Relaxed crystal structures

Y4Co (Fdd2), relaxed in r2SCAN:
{"group": "Fdd2", "cell": {"a": 12.452, "b": 12.87, "c": 7.355}, "sites": [["Y", "16b", 0.1188, 0.1679, 0], ["Y", "16b", 0.1207, 0.1668, 0.5072], ["Co", "8a", 0, 0, 0.5088]]}

Y12Co6Te (Im-3), relaxed in r2SCAN:
{"group": "Im-3", "cell": {"a": 9.754}, "sites": [["Y", "24g", 0, 0.1959, 0.306], ["Co", "12e", 0.1109, 0, 0.5], ["Te", "2a", 0, 0, 0]]}
